Relaxed structures from a DFT study of N on O's site in amorphous In-Ga-Zn oxide (In:Ga:Zn = 1:4:1)

They can include metastable forms and reference structures, such as a clean host or a free molecule. Learned potentials proposed many of the starting structures, and made any amorphous part.

A periodic cell (Ga48In12NO101Zn12, charge +1), relaxed in r2SCAN:
174
Lattice="12.8658 0 0 0 12.8658 0 0 0 12.8658" pbc="T T T"
O 4.746 6.367 0.041
O 10.301 1.591 0.137
Ga 0.205 7.695 0.148
O 12.556 3.477 0.426
Ga 9.77 6.793 0.37
O 7.435 1.932 0.465
O 1.862 6.783 0.503
In 6.659 7.102 0.535
Zn 7.95 10.057 0.526
Ga 8.774 0.65 0.618
O 4.256 0.509 0.732
Ga 4.272 11.366 0.697
Ga 8.031 3.875 0.769
Zn 4.748 4.558 0.804
O 9.727 4.853 0.882
Zn 12.044 5.22 1.05
O 11.502 7.157 0.975
O 2.366 11.638 1.063
Ga 5.737 1.594 1.264
O 0.67 9.19 1.3
Ga 11.553 2.221 1.355
O 6.489 8.999 1.368
In 2.035 0.881 1.476
O 6.723 5.176 1.498
O 12.801 0.959 1.853
O 3.143 4.441 1.887
O 9.182 10.047 2.039
Ga 1.965 5.79 2.067
O 9.032 6.983 2.184
O 5.386 3.07 2.312
O 9.261 0.364 2.394
O 4.547 10.801 2.469
O 11.74 11.326 2.55
O 6.369 0.514 2.711
O 8.18 3.379 2.661
O 0.333 5.292 2.661
Ga 12.519 9.615 2.702
Ga 9.909 11.554 2.73
O 10.987 3.064 2.875
Ga 5.759 9.452 2.937
Zn 2.616 10.887 2.871
Ga 9.503 8.498 3.017
O 2.461 2.113 3.079
In 9.52 5.012 3.051
O 2.857 7.068 3.115
Ga 3.825 3.367 3.316
Ga 6.55 4.295 3.335
Ga 12.798 12.644 3.28
O 1.731 12.572 3.541
O 11.161 8.873 3.688
In 8.063 1.523 3.829
O 5.673 7.82 3.856
O 4.844 4.858 4.082
Ga 4.345 6.565 4.074
O 6.498 10.69 4.123
Ga 5.651 12.347 4.068
O 0.689 10.095 4.249
O 7.631 5.554 4.314
N 2.151 9.777 4.368
Ga 11.331 2.235 4.47
O 8.363 8.668 4.506
O 9.419 11.523 4.532
Ga 2.798 0.977 4.576
O 10.651 5.666 4.575
O 0.279 7.4 4.611
Ga 1.98 7.919 4.557
O 11.807 0.41 4.679
In 12.746 5.344 4.748
O 4.254 2.161 4.777
O 6.902 3.076 4.932
O 3.965 12.312 4.914
Ga 7.279 7.23 5.02
Ga 8.029 10.416 5.051
O 9.662 2.004 5.202
O 6.784 0.41 5.34
O 12.579 3.26 5.309
Ga 11.988 8.759 5.427
O 3.349 7.128 5.66
Ga 10.814 11.998 5.681
Ga 5.738 1.954 5.828
Ga 3.085 10.85 5.759
O 1.823 4.865 5.886
Zn 7.697 4.425 6.109
O 11.792 10.546 6.059
O 1.925 1.509 6.195
Ga 1.171 3.217 6.434
Ga 10.242 5.975 6.386
O 6.143 7.481 6.481
O 8.51 6.772 6.562
O 10.745 7.984 6.63
O 4.442 9.969 6.632
O 1.606 11.516 6.661
Ga 4.506 8.18 6.752
O 8.057 10.583 6.846
O 9.442 4.312 6.946
O 12.038 5.711 6.884
O 0.51 8.64 6.853
Ga 9.733 2.497 7.018
Zn 7.943 12.71 7.087
Zn 9.11 8.797 7.217
O 10.116 12.644 7.214
Ga 2.694 5.864 7.263
Ga 0.339 10.37 7.439
O 5.182 2.175 7.539
O 6.489 4.966 7.532
Ga 1.879 0.267 7.565
O 8.184 1.73 7.636
Ga 12.593 7.207 7.783
Ga 7.203 6.68 7.94
O 11.246 2.044 7.974
O 3.529 4.399 8.067
O 6.284 12.417 8.098
O 3.872 7.286 8.199
O 0.958 3.363 8.284
O 3.455 12.492 8.291
In 6.363 10.384 8.378
Ga 11.439 0.037 8.483
Ga 5.363 3.891 8.479
O 1.421 6.614 8.473
O 7.564 8.596 8.483
O 0.473 0.443 8.691
O 12.094 10.993 8.74
Ga 4.96 0.737 8.77
Ga 12.116 3.266 9.026
O 1.862 9.762 8.981
Ga 2.471 8.033 9.22
Ga 2.532 3.483 9.315
O 11.822 7.736 9.388
Ga 7.987 1.775 9.455
Ga 3.086 11.087 9.486
O 11.231 4.756 9.601
O 7.956 6.373 9.605
O 4.578 10.025 9.64
O 3.456 1.957 9.658
O 6.417 2.678 9.721
O 9.325 2.831 10.137
O 5.094 4.799 10.182
O 10.983 0.082 10.277
O 8.181 0.214 10.367
In 9.077 4.842 10.351
In 11.928 9.716 10.393
Ga 11.662 6.297 10.518
In 8.243 8.371 10.534
O 7.067 10.435 10.46
O 5.294 0.209 10.584
O 9.864 9.805 10.644
O 12.504 2.301 10.65
In 0.436 0.124 10.787
Zn 4.922 6.576 10.75
O 3.062 7.316 10.822
Zn 9.554 11.685 10.828
O 1.977 4.092 10.981
O 2.428 11.989 10.976
Zn 10.582 1.794 11.117
Ga 6.054 3.636 11.245
Ga 6.816 12.155 11.214
O 6.089 8.038 11.3
Ga 5.342 9.737 11.323
Zn 1.845 5.96 11.39
O 10.029 6.441 11.382
O 0.573 8.723 11.515
In 3.742 1.193 11.574
O 12.632 11.319 11.753
Ga 0.766 3.077 11.906
O 7.59 4.423 11.901
O 12.843 6.001 11.854
O 1.703 1.48 12.308
In 1.512 10.415 12.427
O 4.949 2.867 12.501
O 3.669 9.692 12.53
O 5.779 11.179 12.522
O 8.399 11.891 12.649
O 8.435 8.065 12.663
Zn 3.442 7.809 12.839

A periodic cell (Ga48In12NO101Zn12, charge +1), relaxed in HSE06:
174
Lattice="12.8658 0 0 0 12.8658 0 0 0 12.8658" pbc="T T T"
O 4.753 6.386 0.044
O 10.309 1.569 0.145
Ga 0.203 7.706 0.145
O 12.554 3.469 0.406
Ga 9.777 6.781 0.378
O 7.439 1.939 0.494
O 1.856 6.791 0.512
In 6.656 7.111 0.532
Zn 7.966 10.054 0.534
Ga 8.774 0.653 0.629
O 4.283 0.512 0.719
Ga 4.271 11.36 0.68
Ga 8.023 3.886 0.784
Zn 4.749 4.571 0.814
O 9.713 4.854 0.905
O 11.509 7.147 0.969
O 2.375 11.646 1.044
Zn 12.07 5.218 1.051
Ga 5.747 1.591 1.289
Ga 11.562 2.218 1.35
O 0.651 9.21 1.291
O 6.515 8.991 1.382
In 2.041 0.867 1.459
O 6.723 5.193 1.501
O 12.817 0.96 1.839
O 3.146 4.45 1.899
O 9.196 10.05 2.044
Ga 1.97 5.798 2.072
O 9.054 6.992 2.193
O 5.394 3.077 2.314
O 9.232 0.359 2.408
O 4.537 10.764 2.437
O 11.732 11.337 2.557
O 6.365 0.532 2.745
O 8.175 3.399 2.679
O 0.347 5.289 2.671
Ga 12.513 9.63 2.7
Ga 9.904 11.561 2.737
O 10.988 3.042 2.868
Ga 5.762 9.455 2.935
Zn 2.627 10.892 2.865
O 2.506 2.081 3.046
Ga 9.507 8.507 3.026
In 9.505 5.033 3.054
O 2.861 7.072 3.114
Ga 3.834 3.364 3.312
Ga 6.548 4.309 3.341
Ga 12.795 12.657 3.269
O 1.721 12.569 3.536
O 11.17 8.869 3.687
In 8.059 1.546 3.838
O 5.665 7.832 3.866
O 4.843 4.867 4.071
Ga 4.345 6.571 4.073
O 6.497 10.704 4.113
Ga 5.663 12.363 4.1
O 0.694 10.081 4.238
O 7.621 5.57 4.317
N 2.125 9.775 4.354
Ga 11.324 2.237 4.468
O 8.353 8.674 4.503
O 9.424 11.508 4.537
Ga 2.799 0.972 4.562
O 10.652 5.644 4.571
O 0.286 7.391 4.625
Ga 1.982 7.918 4.551
O 11.798 0.411 4.665
O 4.239 2.173 4.79
In 12.743 5.344 4.751
O 6.894 3.086 4.939
O 3.958 12.303 4.888
Ga 7.271 7.241 5.026
Ga 8.022 10.42 5.049
O 9.659 2.005 5.205
O 12.578 3.26 5.301
O 6.779 0.431 5.357
Ga 11.99 8.754 5.428
O 3.349 7.124 5.648
Ga 3.072 10.836 5.736
Ga 10.822 11.991 5.673
Ga 5.725 1.973 5.833
O 1.815 4.856 5.898
Zn 7.688 4.442 6.112
O 11.803 10.545 6.055
O 1.915 1.499 6.178
Ga 1.163 3.207 6.429
Ga 10.239 5.976 6.374
O 6.147 7.487 6.492
O 8.51 6.776 6.56
O 10.737 7.984 6.618
O 4.42 9.955 6.6
Ga 4.502 8.174 6.742
O 1.609 11.5 6.661
O 8.045 10.576 6.841
O 9.439 4.314 6.931
O 12.027 5.718 6.876
O 0.495 8.634 6.859
Ga 9.732 2.505 7.02
Zn 7.934 12.719 7.098
Zn 9.106 8.798 7.216
O 10.125 12.63 7.204
Ga 2.688 5.856 7.265
Ga 0.337 10.361 7.439
Ga 1.866 0.256 7.543
O 6.49 4.977 7.546
O 5.193 2.179 7.552
O 8.205 1.726 7.661
Ga 12.585 7.202 7.784
Ga 7.219 6.681 7.946
O 11.234 2.044 7.981
O 3.529 4.403 8.081
O 6.273 12.409 8.104
O 3.853 7.283 8.178
O 0.959 3.335 8.279
O 3.435 12.506 8.297
In 6.386 10.389 8.397
Ga 11.426 0.024 8.481
Ga 5.366 3.898 8.49
O 1.413 6.607 8.465
O 7.566 8.598 8.495
O 0.457 0.424 8.667
O 12.1 10.975 8.747
Ga 4.947 0.732 8.771
Ga 12.122 3.245 9.035
O 1.879 9.747 8.96
Ga 2.462 8.019 9.207
Ga 2.527 3.475 9.31
O 11.824 7.723 9.393
Ga 7.993 1.784 9.473
Ga 3.083 11.079 9.472
O 11.25 4.735 9.618
O 8.001 6.38 9.599
O 4.594 10.047 9.629
O 3.469 1.971 9.671
O 6.431 2.697 9.727
O 9.323 2.836 10.169
O 5.116 4.815 10.182
O 10.967 0.068 10.264
O 8.165 0.219 10.378
In 9.087 4.841 10.372
In 11.914 9.712 10.396
Ga 11.667 6.284 10.519
In 8.239 8.37 10.537
O 7.075 10.442 10.46
O 5.285 0.222 10.587
O 12.522 2.261 10.65
O 9.86 9.792 10.653
In 0.441 0.098 10.752
Zn 4.911 6.585 10.76
O 3.051 7.309 10.812
Zn 9.541 11.68 10.849
O 1.959 4.084 10.969
O 2.392 11.956 10.952
Zn 10.588 1.774 11.122
Ga 6.069 3.656 11.243
Ga 6.802 12.157 11.209
O 6.09 8.049 11.296
Ga 5.335 9.74 11.314
Zn 1.842 5.951 11.394
O 10.048 6.406 11.402
O 0.557 8.744 11.52
In 3.779 1.249 11.588
O 12.621 11.327 11.743
Ga 0.776 3.049 11.904
O 7.599 4.424 11.912
O 12.85 6.02 11.854
O 1.744 1.482 12.31
In 1.497 10.431 12.418
O 4.962 2.896 12.498
O 3.663 9.698 12.51
O 5.773 11.175 12.506
O 8.433 8.033 12.655
O 8.396 11.898 12.659
Zn 3.429 7.816 12.828

A periodic cell (Ga48In12NO101Zn12, net moment 1 μB), relaxed in r2SCAN:
174
Lattice="12.8658 0 0 0 12.8658 0 0 0 12.8658" pbc="T T T"
O 10.312 1.54 0.1
O 4.719 6.366 0.098
O 12.523 3.524 0.376
Ga 9.718 6.711 0.384
O 7.42 1.967 0.468
Ga 8.748 0.686 0.638
O 1.726 6.927 0.645
O 4.216 0.501 0.721
In 6.568 7.182 0.732
Ga 4.156 11.363 0.741
Ga 7.978 3.891 0.798
Zn 4.724 4.556 0.818
O 11.506 6.967 0.845
O 0.096 9.289 0.837
O 9.656 4.817 0.905
Zn 7.475 10.332 0.897
O 2.246 11.658 1.064
Ga 5.71 1.599 1.24
Zn 12.049 5.166 1.243
Ga 11.555 2.224 1.298
In 2.025 0.903 1.409
O 6.691 5.182 1.553
O 6.203 9.023 1.661
O 12.806 0.962 1.8
O 3.102 4.443 1.881
Ga 1.958 5.833 2.087
O 9.045 10.081 2.065
O 9.062 6.965 2.241
O 5.364 3.055 2.309
O 9.274 0.381 2.404
Ga 12.44 9.583 2.505
O 6.406 0.503 2.645
O 4.452 11.038 2.561
O 11.717 11.336 2.567
O 8.164 3.375 2.686
Ga 9.886 11.551 2.727
O 11.011 3.08 2.821
O 0.382 5.239 2.761
O 2.465 2.064 3.043
Ga 9.463 8.523 3.024
Zn 2.537 10.921 2.989
In 9.512 5.007 3.095
O 2.893 7.048 3.161
Ga 12.784 12.672 3.241
Ga 3.793 3.365 3.296
Ga 5.31 9.392 3.279
Ga 6.529 4.289 3.367
O 1.172 9.694 3.401
O 11.175 8.843 3.612
O 1.686 12.547 3.66
In 8.07 1.535 3.832
O 5.702 7.646 3.963
Ga 5.652 12.334 3.961
O 4.817 4.805 4.104
Ga 4.281 6.498 4.229
O 6.408 10.65 4.197
Ga 2.011 8.271 4.294
Ga 11.346 2.275 4.438
O 7.665 5.51 4.362
O 8.369 8.644 4.545
N 3.547 9.488 4.527
O 9.443 11.452 4.538
O 11.784 0.444 4.623
Ga 2.796 0.966 4.567
O 10.705 5.649 4.594
O 0.401 7.483 4.646
O 4.215 2.19 4.773
In 12.828 5.422 4.817
O 6.892 3.066 4.947
Ga 7.295 7.193 5.043
Ga 7.995 10.39 5.039
O 4.082 12.425 5.012
O 9.672 2.069 5.171
O 6.804 0.405 5.287
O 12.576 3.287 5.311
Ga 12.013 8.723 5.391
Ga 10.925 11.903 5.6
O 12.178 10.594 5.718
Ga 5.711 1.925 5.788
O 3.395 7.066 5.806
O 1.829 4.858 5.922
Ga 3.545 10.875 5.896
Zn 7.741 4.386 6.128
O 1.918 1.495 6.173
Ga 1.173 3.204 6.418
Ga 10.277 5.993 6.394
O 10.721 8.071 6.529
O 8.562 6.748 6.619
O 6.238 7.487 6.559
O 1.875 11.42 6.566
Ga 4.587 8.151 6.78
O 8.057 10.596 6.839
O 12.067 5.78 6.904
O 0.553 8.617 6.881
Ga 9.781 2.485 6.998
O 9.491 4.299 6.962
O 4.737 9.97 7
Zn 7.962 12.685 7.009
O 10.207 12.563 7.111
Zn 9.131 8.803 7.248
Ga 2.721 5.919 7.281
Ga 0.535 10.358 7.384
Ga 1.966 0.209 7.481
O 5.209 2.188 7.51
O 8.265 1.662 7.629
O 6.549 4.94 7.554
Ga 12.731 7.205 7.845
O 11.293 2.001 7.937
Ga 7.251 6.669 7.985
O 3.559 4.427 8.055
O 6.357 12.449 8.152
O 0.969 3.307 8.267
O 3.954 7.362 8.288
O 3.554 12.54 8.283
In 6.424 10.383 8.38
Ga 11.504 12.836 8.395
Ga 5.373 3.892 8.454
O 12.072 10.912 8.528
O 0.553 0.329 8.62
O 1.481 6.54 8.577
O 7.664 8.614 8.563
Ga 5.066 0.803 8.822
O 1.906 9.931 8.932
Ga 12.116 3.252 8.994
Ga 2.562 3.456 9.264
O 11.719 7.72 9.307
Ga 8.016 1.687 9.438
Ga 2.946 8.446 9.383
Ga 3.101 11.255 9.546
O 11.177 4.71 9.559
O 3.538 1.978 9.655
O 6.399 2.529 9.718
O 7.857 6.344 9.685
O 4.347 9.89 9.807
O 9.302 2.793 10.132
O 10.994 0.076 10.171
O 5.144 4.741 10.18
In 11.95 9.71 10.264
O 8.206 0.15 10.403
In 9.015 4.801 10.36
Ga 11.563 6.281 10.442
O 6.921 10.425 10.486
O 5.283 0.128 10.639
O 12.517 2.315 10.633
Zn 1.683 6.106 10.56
O 9.869 9.797 10.623
In 8.207 8.346 10.652
Zn 9.58 11.656 10.724
In 0.467 0.219 10.753
O 3.141 7.34 10.845
O 1.973 4.169 10.859
Zn 4.973 6.487 10.872
O 2.46 12.145 11.019
Zn 10.588 1.757 11.075
Ga 6.058 3.539 11.233
O 0.665 8.709 11.283
Ga 6.819 12.126 11.299
O 9.976 6.412 11.355
O 6.057 8.039 11.394
Ga 5.273 9.7 11.426
In 3.721 1.184 11.57
O 0.068 6.045 11.592
O 12.658 11.347 11.559
Ga 0.775 3.22 11.856
O 7.559 4.358 11.902
O 1.698 1.604 12.282
In 1.416 10.395 12.416
O 4.934 2.837 12.509
O 3.576 9.692 12.617
O 5.745 11.11 12.65
Ga 0.148 7.62 12.778
Zn 3.316 7.733 12.824
O 8.351 7.928 12.752
O 8.221 11.945 12.753

A periodic cell (Ga48In12NO101Zn12, net moment 1 μB), relaxed in HSE06:
174
Lattice="12.8658 0 0 0 12.8658 0 0 0 12.8658" pbc="T T T"
O 10.312 1.52 0.104
O 4.726 6.382 0.1
O 12.519 3.519 0.357
Ga 9.731 6.688 0.384
O 7.418 1.983 0.498
O 4.226 0.5 0.711
Ga 8.739 0.699 0.653
O 1.724 6.955 0.68
In 6.574 7.185 0.72
Ga 4.141 11.359 0.733
Ga 7.965 3.899 0.811
Zn 4.721 4.564 0.821
O 11.515 6.946 0.843
O 0.068 9.296 0.839
O 9.639 4.814 0.935
Zn 7.447 10.375 0.932
O 2.236 11.684 1.038
Ga 5.705 1.602 1.248
Ga 11.558 2.22 1.286
Zn 12.069 5.153 1.258
In 2.026 0.915 1.385
O 6.687 5.194 1.555
O 6.218 9.01 1.664
O 12.816 0.963 1.781
O 3.102 4.449 1.889
Ga 1.965 5.84 2.1
O 9.041 10.092 2.07
O 9.075 6.983 2.237
O 5.366 3.062 2.31
O 9.247 0.377 2.417
Ga 12.435 9.591 2.513
O 4.424 10.989 2.543
O 11.712 11.344 2.57
O 6.389 0.516 2.663
O 8.156 3.392 2.705
Ga 9.884 11.559 2.733
O 11.014 3.06 2.809
O 0.396 5.24 2.776
O 2.499 2.04 3.017
Ga 9.463 8.536 3.027
Zn 2.506 10.956 2.956
In 9.485 5.035 3.097
O 2.892 7.04 3.187
Ga 12.776 12.689 3.225
Ga 3.798 3.362 3.292
Ga 5.309 9.392 3.273
Ga 6.522 4.3 3.369
O 1.181 9.687 3.377
O 11.174 8.85 3.616
O 1.666 12.555 3.665
In 8.06 1.555 3.835
O 5.69 7.658 3.983
Ga 5.66 12.346 3.983
O 4.813 4.809 4.095
O 6.408 10.661 4.182
Ga 4.281 6.5 4.25
Ga 1.997 8.276 4.277
Ga 11.331 2.275 4.43
O 7.651 5.526 4.361
O 8.356 8.65 4.54
O 9.451 11.437 4.54
O 11.772 0.443 4.605
Ga 2.795 0.958 4.553
O 10.701 5.638 4.579
N 3.547 9.46 4.559
O 0.402 7.486 4.667
O 4.205 2.187 4.776
In 12.822 5.423 4.819
O 6.884 3.074 4.95
Ga 7.285 7.204 5.05
Ga 7.991 10.393 5.032
O 4.072 12.404 4.992
O 9.665 2.059 5.17
O 6.796 0.424 5.291
O 12.563 3.282 5.302
Ga 12.01 8.72 5.406
Ga 10.938 11.896 5.59
O 12.186 10.587 5.726
Ga 5.701 1.944 5.788
O 3.419 7.035 5.836
O 1.817 4.836 5.913
Ga 3.551 10.863 5.907
Zn 7.734 4.399 6.128
O 1.91 1.481 6.153
Ga 1.158 3.187 6.401
Ga 10.272 5.994 6.374
O 10.703 8.074 6.517
O 8.561 6.747 6.61
O 6.24 7.477 6.575
O 1.886 11.401 6.578
Ga 4.592 8.136 6.806
O 8.043 10.6 6.829
O 9.494 4.296 6.935
O 12.054 5.79 6.878
O 0.536 8.608 6.907
Ga 9.785 2.489 6.994
O 4.746 9.959 7.007
Zn 7.949 12.694 7.01
O 10.228 12.544 7.103
Zn 9.122 8.808 7.248
Ga 2.709 5.893 7.268
Ga 0.539 10.346 7.398
Ga 1.96 0.201 7.461
O 5.228 2.196 7.516
O 8.291 1.652 7.649
O 6.565 4.942 7.575
O 11.292 1.998 7.933
Ga 12.733 7.181 7.852
Ga 7.273 6.665 7.989
O 3.571 4.429 8.059
O 6.348 12.447 8.155
O 0.981 3.264 8.251
O 3.933 7.385 8.311
O 3.546 12.563 8.281
In 6.428 10.392 8.376
Ga 11.509 12.826 8.386
Ga 5.383 3.897 8.464
O 12.08 10.896 8.541
O 0.551 0.31 8.602
O 1.459 6.461 8.55
O 7.654 8.624 8.565
Ga 5.067 0.811 8.825
O 1.919 9.946 8.947
Ga 12.134 3.227 8.991
Ga 2.566 3.448 9.248
O 11.737 7.693 9.321
Ga 2.991 8.498 9.412
Ga 8.028 1.692 9.451
Ga 3.096 11.286 9.547
O 11.213 4.685 9.559
O 3.569 1.997 9.663
O 6.416 2.536 9.721
O 7.927 6.361 9.672
O 4.345 9.926 9.819
O 10.993 0.07 10.154
O 9.307 2.798 10.15
O 5.17 4.752 10.183
In 11.946 9.694 10.263
O 8.208 0.147 10.405
In 9.026 4.797 10.383
Ga 11.589 6.248 10.449
Zn 1.688 6.106 10.524
O 6.919 10.436 10.479
O 5.292 0.143 10.642
O 12.535 2.284 10.631
In 8.19 8.356 10.644
O 9.867 9.786 10.609
In 0.476 0.21 10.728
Zn 9.582 11.649 10.671
O 1.959 4.162 10.83
O 3.13 7.357 10.847
Zn 4.955 6.494 10.88
O 2.459 12.188 11.004
Zn 10.594 1.742 11.077
Ga 6.066 3.54 11.233
O 0.643 8.723 11.302
Ga 6.817 12.13 11.301
O 10.023 6.339 11.382
O 6.051 8.054 11.383
Ga 5.272 9.711 11.426
O 12.669 11.352 11.536
In 3.734 1.195 11.569
O 0.099 6.056 11.595
Ga 0.782 3.213 11.846
O 7.564 4.348 11.907
O 1.727 1.627 12.284
In 1.385 10.396 12.432
O 4.941 2.846 12.507
O 3.548 9.707 12.607
O 5.726 11.103 12.644
O 8.351 7.859 12.712
Ga 0.148 7.619 12.787
Zn 3.307 7.741 12.824
O 8.167 11.976 12.779

A periodic cell (Ga48In12NO101Zn12, charge -1), relaxed in r2SCAN:
174
Lattice="12.8658 0 0 0 12.8658 0 0 0 12.8658" pbc="T T T"
O 10.304 1.537 0.093
O 4.741 6.375 0.102
O 12.519 3.532 0.382
Ga 9.704 6.685 0.368
O 7.419 1.949 0.463
Ga 8.751 0.673 0.649
O 1.737 6.88 0.588
O 4.208 0.498 0.74
Ga 7.976 3.873 0.781
Zn 4.734 4.549 0.808
O 11.495 6.948 0.82
In 6.569 7.196 0.828
Ga 4.141 11.345 0.784
O 9.647 4.802 0.902
O 0.135 9.249 0.872
Zn 7.441 10.36 0.968
O 2.239 11.658 1.076
Ga 5.716 1.568 1.238
Ga 11.549 2.223 1.287
Zn 12.061 5.167 1.267
In 2.017 0.897 1.413
O 6.694 5.158 1.547
O 6.172 9.054 1.69
O 12.79 0.949 1.785
O 3.112 4.451 1.875
Ga 1.978 5.857 2.082
O 9.067 10.059 2.063
O 9.061 6.957 2.238
O 5.367 3.02 2.293
O 9.298 0.363 2.41
O 6.421 0.468 2.639
Ga 12.503 9.547 2.551
O 4.443 11.02 2.604
O 11.741 11.297 2.573
O 8.169 3.346 2.674
Ga 9.91 11.526 2.727
O 11.013 3.077 2.814
O 0.401 5.267 2.768
O 2.445 2.071 3.041
Ga 9.495 8.505 3.033
In 9.506 4.995 3.093
O 2.941 7.097 3.092
Zn 2.542 10.939 3.054
Ga 12.773 12.664 3.23
Ga 3.796 3.344 3.276
Ga 6.543 4.256 3.358
Ga 5.26 9.347 3.366
O 1.224 9.671 3.45
O 11.212 8.801 3.624
O 1.668 12.563 3.663
In 8.066 1.51 3.835
O 5.759 7.534 3.821
Ga 5.635 12.297 3.944
O 4.841 4.748 4.07
Ga 4.303 6.441 4.156
O 6.415 10.628 4.205
Ga 2.111 8.272 4.349
Ga 11.329 2.257 4.429
O 7.676 5.487 4.355
O 8.374 8.633 4.53
O 9.46 11.426 4.537
O 11.765 0.426 4.609
Ga 2.785 0.968 4.57
O 10.706 5.656 4.58
O 0.474 7.48 4.691
O 4.212 2.176 4.76
In 12.837 5.424 4.832
N 3.699 9.319 4.809
O 6.901 3.046 4.947
Ga 7.272 7.187 5.019
Ga 8.002 10.372 5.041
O 4.071 12.427 4.997
O 9.66 2.066 5.169
O 6.791 0.388 5.284
O 12.528 3.271 5.325
Ga 12.056 8.702 5.419
Ga 10.941 11.872 5.604
O 3.423 6.831 5.725
O 12.204 10.578 5.728
Ga 5.703 1.915 5.778
O 1.783 4.801 5.923
Ga 3.583 10.882 5.929
Zn 7.718 4.402 6.128
O 1.9 1.483 6.17
Ga 1.128 3.176 6.428
Ga 10.25 6.026 6.373
O 6.18 7.609 6.485
O 10.691 8.072 6.493
Ga 4.47 8.319 6.461
O 8.515 6.764 6.603
O 1.892 11.428 6.587
O 8.067 10.619 6.837
O 12.03 5.785 6.893
O 0.542 8.606 6.942
Ga 9.786 2.51 6.992
O 9.47 4.318 6.957
Zn 7.963 12.692 6.986
O 4.765 10.105 7.136
O 10.226 12.553 7.106
Ga 2.743 5.923 7.236
Zn 9.118 8.809 7.24
Ga 0.57 10.355 7.421
Ga 1.971 0.215 7.491
O 5.206 2.215 7.494
O 6.492 5.002 7.505
O 8.283 1.662 7.618
O 11.291 2.004 7.933
Ga 7.163 6.752 7.938
Ga 12.755 7.154 7.869
O 3.557 4.448 8.065
O 3.833 7.533 8.052
O 6.425 12.523 8.229
O 0.966 3.258 8.284
O 3.564 12.607 8.315
Ga 5.359 3.924 8.426
In 6.423 10.424 8.389
Ga 11.514 12.832 8.391
O 12.073 10.907 8.534
O 0.554 0.325 8.633
O 1.451 6.393 8.553
O 7.658 8.639 8.561
Ga 5.092 0.86 8.853
Ga 12.112 3.244 9.004
O 1.91 9.983 8.966
Ga 2.557 3.482 9.268
O 11.719 7.706 9.306
Ga 3.051 8.531 9.338
Ga 8.014 1.654 9.422
O 11.163 4.703 9.545
O 7.807 6.354 9.637
Ga 3.11 11.311 9.561
O 3.572 2.031 9.683
O 6.4 2.513 9.695
O 4.341 9.946 9.863
O 9.289 2.796 10.097
O 10.993 0.076 10.167
O 5.17 4.75 10.169
In 8.976 4.809 10.298
In 11.954 9.697 10.26
Ga 11.549 6.265 10.438
O 8.235 0.178 10.479
Zn 1.692 6.142 10.525
O 6.928 10.448 10.501
O 9.867 9.786 10.62
O 5.289 0.149 10.672
O 12.502 2.318 10.651
In 8.184 8.335 10.653
Zn 9.577 11.641 10.692
In 0.453 0.222 10.769
O 3.187 7.356 10.769
O 1.972 4.188 10.866
Zn 5.018 6.482 10.901
O 2.453 12.187 11.036
Zn 10.556 1.759 11.063
Ga 6.055 3.52 11.213
O 9.949 6.395 11.33
O 0.656 8.705 11.293
Ga 6.818 12.137 11.329
O 6.056 8.061 11.387
Ga 5.277 9.716 11.458
In 3.708 1.19 11.584
O 0.07 6.04 11.565
O 12.658 11.339 11.57
Ga 0.771 3.241 11.857
O 7.563 4.329 11.879
O 1.69 1.625 12.297
In 1.411 10.383 12.437
O 4.935 2.84 12.5
O 3.561 9.682 12.64
O 8.329 7.882 12.748
O 5.72 11.122 12.671
Ga 0.148 7.601 12.771
Zn 3.319 7.722 12.786
O 8.187 11.934 12.803
